Relaxed point defects in TaTe4 (P4/mcc)

Each is one defect in a periodic cell, named by the atoms that it adds and removes. Nearby atoms may have rearranged, and its site needn't be the most stable one. Unless it was free, the lattice is the bulk crystal's, which may come from another functional.

One interstitial He atom (HeTa16Te64), relaxed in r2SCAN+rVV10 with the lattice free:
81
Lattice="0 0 -13.7139 -13.1362 0 6.8569 0 13.1362 -6.8569" pbc="T T T"
Ta -0.007 13.113 -18.843
Te -0.945 8.692 -17.147
Te -2.123 12.197 -17.112
Ta -0.015 6.55 -15.499
Ta -6.56 13.115 -15.499
Ta -0.015 13.115 -15.329
Te -0.92 4.434 -13.715
Te -4.424 5.609 -13.681
Te -2.123 7.468 -13.716
Te -5.63 8.692 -13.682
Te -7.488 11.007 -13.718
Te -0.945 10.973 -13.682
Te -11.026 12.2 -13.715
Te -4.452 12.197 -13.716
Ta -6.566 6.554 -11.986
Ta -0.007 6.551 -11.986
Ta -6.568 13.113 -11.986
Ta -0.009 13.111 -11.986
Te -4.424 0.92 -10.29
Te -7.495 2.12 -10.29
Te -0.92 2.094 -10.256
Te -5.623 4.421 -10.287
Te -8.711 5.625 -10.29
Te -2.113 5.632 -10.253
Te -11.012 7.497 -10.287
Te -4.428 7.49 -10.29
Te -7.511 8.696 -10.29
Te -0.923 8.668 -10.255
Te -12.223 11.007 -10.254
Te -5.652 10.997 -10.255
Te -8.686 12.2 -10.256
Te -2.147 12.175 -10.29
Ta -6.57 6.56 -8.642
Ta -0.005 13.105 -8.642
Ta -0.005 6.56 -8.472
Ta -6.57 13.105 -8.472
Te -8.671 0.89 -6.875
Te -12.23 2.08 -6.875
Te -5.655 2.094 -6.859
Te -7.482 4.449 -6.875
Te -11.04 5.638 -6.875
Te -4.462 5.632 -6.861
Te -8.686 7.465 -6.859
Te -12.223 8.658 -6.861
Te -5.652 8.668 -6.859
Te -0.923 10.997 -6.859
Te -2.151 0.92 -6.824
Te -0.952 4.421 -6.828
Te -2.147 7.49 -6.825
Te -7.511 10.968 -6.824
Te -11.012 12.168 -6.828
Te -4.428 12.175 -6.825
He -9.856 3.264 -5.129
Ta -6.568 6.551 -5.129
Ta -0.009 6.554 -5.129
Ta -6.566 13.111 -5.129
Te -11.04 0.89 -3.383
Te -4.462 0.897 -3.397
Te -7.482 2.08 -3.383
Te -0.952 2.107 -3.43
Te -12.23 4.449 -3.383
Te -5.655 4.434 -3.399
Te -8.671 5.638 -3.383
Te -2.151 5.609 -3.433
Te -11.026 7.465 -3.399
Te -4.452 7.468 -3.398
Te -7.488 8.658 -3.397
Te -12.2 10.968 -3.433
Te -5.63 10.973 -3.433
Te -8.699 12.168 -3.43
Ta -6.56 6.55 -1.615
Te -8.711 0.904 0.033
Te -2.113 0.897 -0.004
Te -12.216 2.12 0.033
Te -5.623 2.107 0.029
Te -7.495 4.409 0.033
Te -11 5.625 0.033
Te -8.699 7.497 0.029
Te -12.2 8.696 0.033
Te -11 0.904 3.424
Te -12.216 4.409 3.424

One interstitial F atom (FTa16Te64), relaxed in r2SCAN+rVV10 with the lattice free:
81
Lattice="-0.0183 0 13.6764 13.1402 0 6.8158 0.0091 13.1433 -6.8382" pbc="T T T"
Te 1.038 11.056 -3.496
Te 4.525 12.395 -3.437
Ta 0.008 6.61 -1.768
Te 2.165 5.585 -0.08
Te 1.034 8.772 -0.078
Te 0.868 2.206 -0.019
Te 4.411 7.48 -0.012
Te 7.469 8.782 -0.037
Te 2.061 12.395 -0.006
Te 5.548 11.056 0.053
Te 8.732 12.168 0.056
Ta 0.02 6.615 1.412
Ta 6.617 6.603 1.572
Te 2.138 1.077 3.333
Te 7.585 4.43 3.3
Te 4.455 5.532 3.324
Te 8.727 7.603 3.333
Te 5.538 8.682 3.291
Te 10.994 12.168 3.317
Te 5.771 2.068 3.38
Te 0.807 4.563 3.414
Te 10.952 5.706 3.423
Te 2.069 7.352 3.435
Te 12.258 8.782 3.41
Te 7.438 10.986 3.389
Te 4.404 12.271 3.393
Te 1.011 10.99 3.495
Ta -0.003 0.043 4.829
Ta 6.561 6.567 4.799
F 3.284 4.124 5.117
Ta 6.571 0.043 5.404
Ta 0.008 6.567 5.434
Te 12.108 4.488 6.747
Te 10.996 7.616 6.749
Te 5.557 10.99 6.738
Te 8.718 12.138 6.743
Te 10.962 0.922 6.807
Te 5.761 4.563 6.82
Te 8.576 5.796 6.824
Te 4.5 7.352 6.798
Te 7.354 8.63 6.797
Te 12.359 11.124 6.799
Te 2.164 12.271 6.84
Te 4.43 1.077 6.901
Te 0.798 2.068 6.853
Te 7.578 2.195 6.899
Te 2.114 5.532 6.91
Te 1.03 8.682 6.942
Ta 13.135 0.039 8.444
Ta 6.574 0.039 8.605
Ta 0.001 0.009 8.837
Ta 6.548 6.615 8.822
Te 8.746 0.922 10.243
Te 12.13 2.195 10.15
Te 11.132 5.796 10.225
Te 2.157 7.48 10.245
Te 2.144 1.024 10.335
Te 5.701 2.206 10.253
Te 0.854 4.422 10.265
Te 7.601 4.488 10.302
Te 4.403 5.585 10.313
Te 8.713 7.616 10.301
Te 12.354 8.63 10.252
Te 5.534 8.772 10.312
Te 7.35 11.124 10.25
Te 10.99 12.138 10.306
Ta 6.563 0.01 11.872
Ta -0.013 0.01 12.038
Ta 6.56 6.61 12.001
Te 4.406 1.024 13.575
Te 7.596 2.137 13.585
Te 5.696 4.422 13.644
Te 8.756 5.706 13.626
Te 11.103 0.811 13.651
Te 12.123 4.43 13.75
Te 10.981 7.603 13.716
Te 12.27 10.986 13.66
Ta 6.549 0.009 15.073
Ta 13.092 6.603 15.477
Te 8.588 0.811 17.075
Te 12.094 2.137 17.141

One interstitial B atom (BTa16Te64), relaxed in r2SCAN+rVV10 with the lattice free:
81
Lattice="-0.0002 -0.0005 -13.664 -13.281 0.066 6.8322 -0.0665 13.1493 -6.8325" pbc="T T T"
Te -1.063 8.821 -17.2
Te -2.256 12.232 -16.999
Ta -0.236 6.613 -15.729
Ta -6.694 13.173 -15.653
Te -0.849 4.619 -13.67
Te -4.466 5.698 -13.67
Te -2.192 7.534 -13.67
Te -5.764 8.793 -13.67
Te -0.889 11.019 -13.67
Te -7.583 11.191 -13.67
Te -4.575 12.296 -13.67
Te -11.307 12.432 -13.67
Ta -6.669 6.602 -12.064
Ta -0.008 0.03 -11.661
Ta -6.694 13.173 -11.686
Ta -0.236 6.613 -11.611
Te -5.698 4.447 -10.36
Te -4.487 0.966 -10.35
Te -7.596 2.178 -10.337
Te -8.832 5.63 -10.327
Te -4.528 7.575 -10.306
Te -7.681 8.724 -10.329
Te -2.256 12.232 -10.341
Te -0.991 2.206 -10.183
Te -11.217 7.554 -10.246
Te -5.782 11.008 -10.167
Te -12.405 11.078 -10.177
Te -8.888 12.25 -10.191
Te -2.322 5.643 -10.081
Te -1.063 8.821 -10.139
Ta -6.682 6.581 -8.831
Ta -0.038 0.055 -8.456
Ta -0.049 6.637 -8.43
Ta -6.736 13.16 -8.443
Te -8.686 0.901 -6.837
Te -2.213 1.007 -6.837
Te -5.667 1.965 -6.837
Te -12.468 2.119 -6.837
Te -7.272 4.421 -6.837
Te -1.021 4.477 -6.838
Te -10.459 4.916 -6.837
Te -4.65 5.749 -6.838
B -12.345 6.031 -6.837
Te -8.739 7.232 -6.838
Te -2.207 7.574 -6.838
Te -12.406 8.273 -6.837
Te -5.892 8.662 -6.838
Te -7.712 10.978 -6.838
Te -0.879 11.127 -6.838
Te -11.283 12.181 -6.838
Te -4.545 12.243 -6.838
Ta -0.038 0.056 -5.219
Ta -0.049 6.637 -5.245
Ta -6.736 13.16 -5.232
Ta -6.681 6.581 -4.844
Te -2.322 5.643 -3.594
Te -0.991 2.206 -3.492
Te -5.781 11.008 -3.509
Te -12.405 11.078 -3.498
Te -8.887 12.25 -3.485
Te -12.397 4.542 -3.366
Te -11.217 7.555 -3.429
Te -4.528 7.576 -3.37
Te -11.121 1.042 -3.327
Te -4.487 0.966 -3.325
Te -7.595 2.178 -3.338
Te -5.698 4.447 -3.315
Te -8.832 5.63 -3.348
Te -7.681 8.724 -3.346
Ta -0.008 0.031 -2.014
Ta -6.669 6.602 -1.611
Te -8.872 0.91 -0.005
Te -2.015 0.883 -0.005
Te -5.677 2.167 -0.005
Te -12.381 2.286 -0.005
Te -7.598 4.42 -0.005
Te -11.141 5.749 -0.005
Te -8.832 7.573 -0.006
Te -12.32 8.873 -0.006
Te -11.121 1.042 3.316
Te -12.397 4.542 3.355

One interstitial C atom (CTa16Te64), relaxed in r2SCAN+rVV10 with the lattice free:
81
Lattice="0 0.0001 -13.7613 -13.1 -0.0431 6.8806 0.0436 13.1643 -6.8806" pbc="T T T"
Ta -0.013 13.118 -19.006
Te -2.127 12.078 -17.263
Te -0.775 8.619 -17.2
Ta 0.012 13.133 -15.791
Ta -6.506 13.035 -15.449
Te -1.026 4.352 -13.767
Te -4.355 5.72 -13.767
Te -2.147 7.671 -13.767
Te -5.693 8.737 -13.767
Te -7.581 10.975 -13.767
Te -0.72 11.067 -13.767
Te -4.307 11.974 -13.767
Te -10.935 12.346 -13.767
Ta -6.553 6.558 -12.125
Ta -6.506 13.035 -12.085
Ta 0.012 13.133 -11.742
Te -1.032 2.125 -10.405
Te -5.478 4.452 -10.389
Te -8.664 5.519 -10.395
Te -4.404 7.585 -10.419
Te -7.609 8.697 -10.401
Te -12.074 10.942 -10.421
Te -4.468 0.778 -10.317
Te -7.322 2.105 -10.304
Te -2.023 5.787 -10.336
Te -11.05 7.301 -10.336
Te -0.775 8.619 -10.334
Te -2.127 12.078 -10.27
Te -8.668 12.3 -10.316
Te -5.712 10.921 -10.247
Ta -6.54 6.581 -8.899
Ta -0.013 13.118 -8.528
Ta -13.077 6.515 -8.34
Ta 0.005 6.593 -8.34
Te -2.099 0.705 -6.886
C -6.207 1.091 -6.886
Te -8.413 1.17 -6.886
Te -12.201 2.055 -6.886
Te -4.877 2.793 -6.886
Te -1.084 4.408 -6.886
Te -7.165 4.529 -6.886
Te -10.872 5.443 -6.886
Te -4.432 5.94 -6.886
Te -8.606 7.335 -6.886
Te -2.146 7.727 -6.886
Te -11.979 8.699 -6.886
Te -5.808 8.655 -6.886
Te -7.62 11.028 -6.886
Te -0.933 10.951 -6.886
Te -4.428 12.075 -6.886
Te -11.039 12.341 -6.886
Ta -13.077 6.515 -5.433
Ta 0.005 6.593 -5.432
Ta -6.54 6.581 -4.873
Te -4.468 0.777 -3.456
Te -10.998 0.985 -3.521
Te -7.322 2.105 -3.469
Te -5.712 10.921 -3.525
Te -8.668 12.3 -3.457
Te -1.032 2.125 -3.367
Te -12.312 4.478 -3.446
Te -5.478 4.452 -3.383
Te -8.664 5.519 -3.377
Te -2.023 5.787 -3.437
Te -11.05 7.301 -3.436
Te -4.404 7.585 -3.353
Te -7.609 8.697 -3.371
Te -12.074 10.942 -3.351
Ta -6.595 -0.02 -1.564
Ta -6.553 6.558 -1.647
Te -2.228 0.829 -0.005
Te -8.734 1.03 -0.005
Te -12.379 1.968 -0.005
Te -5.532 2.122 -0.005
Te -7.402 4.369 -0.005
Te -10.94 5.434 -0.005
Te -8.746 7.385 -0.005
Te -12.047 8.779 -0.005
Ta -6.595 -0.02 1.553
Te -12.312 4.478 3.435
Te -10.998 0.985 3.51

One interstitial O atom (OTa16Te64), relaxed in r2SCAN+rVV10 with the lattice free:
81
Lattice="0 0.0001 -13.7899 -13.0621 0.0031 6.8949 -0.0032 13.1414 -6.8948" pbc="T T T"
Te -0.703 8.666 -17.276
Te -2.099 12.065 -17.295
Te -1.886 3.647 -13.795
O -0.656 5.351 -13.795
Te -4.368 5.974 -13.795
Te -2.182 7.963 -13.795
Te -5.792 8.681 -13.795
Te -7.637 10.963 -13.795
Te -0.718 11.145 -13.795
Te -4.359 12.045 -13.795
Te -10.867 12.296 -13.795
Ta -13.047 13.117 -12.138
Ta -6.493 6.602 -11.762
Te -4.468 0.757 -10.356
Te -1.059 2.084 -10.431
Te -2.022 5.83 -10.439
Te -11.952 11.017 -10.417
Te -8.572 12.411 -10.357
Te -7.242 2.089 -10.332
Te -5.43 4.463 -10.282
Te -8.63 5.521 -10.274
Te -10.999 7.331 -10.345
Te -4.371 7.658 -10.256
Te -7.585 8.713 -10.272
Te -0.703 8.666 -10.315
Te -5.79 11.089 -10.344
Te -2.099 12.065 -10.295
Ta -6.51 6.576 -8.556
Ta -6.528 0.006 -8.354
Ta -13.044 6.721 -8.29
Te -2.014 0.759 -6.9
Te -8.719 1.109 -6.9
Te -12.431 2.242 -6.9
Te -5.379 2.155 -6.9
Te -7.306 4.373 -6.9
Te -1.09 4.368 -6.9
Te -10.8 5.538 -6.9
Te -4.337 5.728 -6.9
Te -8.69 7.438 -6.9
Te -2.14 7.634 -6.9
Te -5.709 8.759 -6.9
Te -11.899 8.896 -6.9
Te -0.757 10.893 -6.9
Te -7.656 11.007 -6.9
Te -4.421 11.98 -6.9
Te -10.948 12.454 -6.9
Ta -13.045 6.721 -5.511
Ta -6.528 0.006 -5.447
Ta -6.51 6.576 -5.245
Te -10.919 1.089 -3.557
Te -12.353 4.494 -3.563
Te -7.243 2.089 -3.468
Te -5.43 4.463 -3.519
Te -8.63 5.521 -3.527
Te -10.999 7.33 -3.455
Te -4.371 7.658 -3.544
Te -7.585 8.713 -3.528
Te -5.79 11.089 -3.457
Te -4.468 0.757 -3.445
Te -1.059 2.084 -3.37
Te -2.022 5.829 -3.361
Te -11.952 11.017 -3.384
Te -8.572 12.411 -3.444
Ta -13.014 0.008 -2.028
Ta -6.493 6.602 -2.039
Ta -13.047 13.117 -1.663
Ta -6.526 0.023 -1.465
Ta -13.048 6.533 -1.477
Te -2.199 0.675 -0.005
Te -8.667 1.176 -0.005
Te -12.291 2.076 -0.005
Te -5.42 2.201 -0.005
Te -7.209 4.578 -0.005
Te -10.896 5.422 -0.005
Te -8.561 7.298 -0.005
Te -11.892 8.656 -0.005
Ta -6.526 0.023 1.454
Ta -13.048 6.533 1.466
Ta -13.014 0.008 2.017
Te -10.919 1.089 3.546
Te -12.353 4.494 3.552

One interstitial P atom (PTa16Te64), relaxed in r2SCAN+rVV10 with the lattice free:
81
Lattice="-0.0001 -0.0001 -13.6791 -13.3392 0.0623 6.8396 -0.0616 13.1658 -6.8396" pbc="T T T"
Te -1.096 8.877 -17.258
Te -2.258 12.248 -17.022
Ta -0.257 6.713 -15.701
Ta -6.752 13.162 -15.683
Te -1.026 4.474 -13.685
Te -4.603 5.793 -13.685
Te -2.256 7.561 -13.685
Te -5.879 8.7 -13.685
Te -1.057 11.101 -13.685
Te -7.629 11.154 -13.685
Te -4.694 12.253 -13.685
Te -11.353 12.438 -13.685
Ta -0.015 0.021 -11.672
Ta -6.666 6.612 -11.715
Ta -0.257 6.713 -11.668
Ta -6.752 13.162 -11.686
Te -4.521 0.942 -10.36
Te -7.61 2.182 -10.336
Te -2.258 12.248 -10.347
Te -0.964 2.215 -10.187
Te -5.69 4.442 -10.23
Te -8.78 5.636 -10.201
Te -11.286 7.549 -10.242
Te -4.534 7.597 -10.166
Te -7.712 8.709 -10.158
Te -5.828 11.001 -10.168
Te -12.464 11.081 -10.173
Te -8.951 12.267 -10.184
Te -2.308 5.694 -10.113
Te -1.096 8.877 -10.111
Ta -0.009 0.059 -8.466
Ta -6.669 6.568 -8.47
Ta -0.049 6.657 -8.462
Ta -6.763 13.162 -8.452
Te -8.729 0.882 -6.845
Te -2.179 0.932 -6.845
Te -5.665 1.867 -6.845
Te -12.575 2.058 -6.845
Te -7.288 4.314 -6.845
Te -10.31 4.501 -6.845
Te -0.967 4.473 -6.845
Te -4.488 5.678 -6.845
P -12.331 5.973 -6.845
Te -8.943 7.171 -6.845
Te -2.19 7.614 -6.845
Te -12.665 8.785 -6.845
Te -5.821 8.761 -6.845
Te -7.742 10.982 -6.845
Te -0.871 11.151 -6.845
Te -4.583 12.236 -6.845
Te -11.247 12.336 -6.845
Ta -0.009 0.059 -5.224
Ta -6.669 6.568 -5.22
Ta -0.049 6.657 -5.228
Ta -6.763 13.162 -5.238
Te -2.308 5.694 -3.577
Te -0.964 2.215 -3.503
Te -5.69 4.442 -3.46
Te -8.78 5.636 -3.489
Te -4.534 7.597 -3.524
Te -7.712 8.709 -3.532
Te -5.828 11.001 -3.522
Te -12.464 11.081 -3.517
Te -8.951 12.267 -3.506
Te -11.174 1.052 -3.354
Te -7.61 2.182 -3.353
Te -12.45 4.619 -3.41
Te -11.286 7.549 -3.448
Te -4.521 0.942 -3.33
Ta -0.015 0.021 -2.018
Ta -6.666 6.612 -1.975
Te -2.061 0.841 -0.005
Te -8.85 1.005 -0.005
Te -5.758 2.175 -0.005
Te -12.396 2.291 -0.005
Te -7.554 4.596 -0.005
Te -11.196 5.783 -0.005
Te -8.718 7.479 -0.005
Te -12.358 8.851 -0.005
Te -11.174 1.052 3.343
Te -12.45 4.62 3.399

One interstitial Co atom (CoTa16Te64, net moment 1.1 μB), relaxed in r2SCAN+rVV10 with the lattice free:
81
Lattice="-0.0308 0.0588 -13.861 -13.0569 0.0074 6.8969 -0.0207 13.1275 6.84" pbc="T T T"
Te -4.348 0.868 -10.364
Te -1.008 2.177 -10.396
Ta -0.052 6.61 -8.466
Te -2.19 0.881 -7.006
Te -8.656 1.087 -7.024
Te -5.555 2.189 -7.037
Te -1.116 4.422 -6.997
Te -7.37 4.614 -7.024
Te -4.55 5.839 -7.048
Te -2.222 7.651 -6.988
Te -0.859 10.968 -6.937
Ta -6.531 0.055 -5.476
Ta -0.03 6.595 -5.529
Ta -6.574 6.666 -5.041
Te -7.423 2.367 -3.763
Te -5.472 4.498 -3.61
Te -12.32 4.587 -3.56
Te -8.774 5.631 -3.588
Te -11.117 7.444 -3.579
Te -4.367 7.654 -3.555
Te -7.698 8.815 -3.569
Te -10.918 1.071 -3.482
Te -0.942 2.034 -3.459
Te -2.044 5.782 -3.537
Te -0.799 8.633 -3.53
Te -5.72 10.927 -3.508
Te -2.133 12.093 -3.544
Te -4.548 0.8 -3.441
Ta -6.598 6.666 -2.106
Ta -6.564 13.151 -1.893
Ta -0.03 6.568 -1.532
Co -7.274 2.49 -1.329
Te -0.893 10.944 -0.166
Te -4.449 12.103 -0.155
Te -12.226 2.211 -0.099
Te -1.121 4.375 -0.059
Te -7.427 4.672 -0.15
Te -10.894 5.603 -0.115
Te -4.589 5.784 -0.114
Te -8.647 7.515 -0.09
Te -2.221 7.602 -0.076
Te -5.771 8.648 -0.094
Te -11.984 8.775 -0.099
Te -7.558 11.03 -0.143
Te -10.929 12.319 -0.065
Te -2.159 0.763 0.111
Te -8.631 1.012 0.182
Te -5.356 2.006 0.157
Ta -0.046 6.565 1.4
Ta -0.057 13.133 1.409
Ta -13.074 13.164 1.739
Ta -6.596 6.6 1.894
Te -5.478 4.402 3.346
Te -12.057 11.029 3.349
Te -11.099 0.98 3.431
Te -7.356 2.143 3.439
Te -12.32 4.535 3.367
Te -8.758 5.515 3.36
Te -2.072 5.775 3.395
Te -11.05 7.366 3.372
Te -4.391 7.636 3.351
Te -0.832 8.607 3.403
Te -7.648 8.771 3.38
Te -5.783 11.062 3.384
Te -2.066 12.184 3.382
Te -8.519 12.424 3.413
Ta -6.565 6.573 4.814
Ta -13.088 13.162 4.971
Ta -0.024 13.1 5.334
Ta -6.462 13.05 5.518
Te -10.969 12.255 6.739
Te -10.914 5.519 6.833
Te -8.596 7.344 6.814
Te -5.756 8.604 6.833
Te -12.001 8.748 6.831
Te -12.223 2.175 6.963
Te -7.568 10.924 6.956
Te -4.347 11.904 6.975
Ta -6.493 13.037 8.692
Te -12.211 11.086 10.262
Te -8.736 12.272 10.323
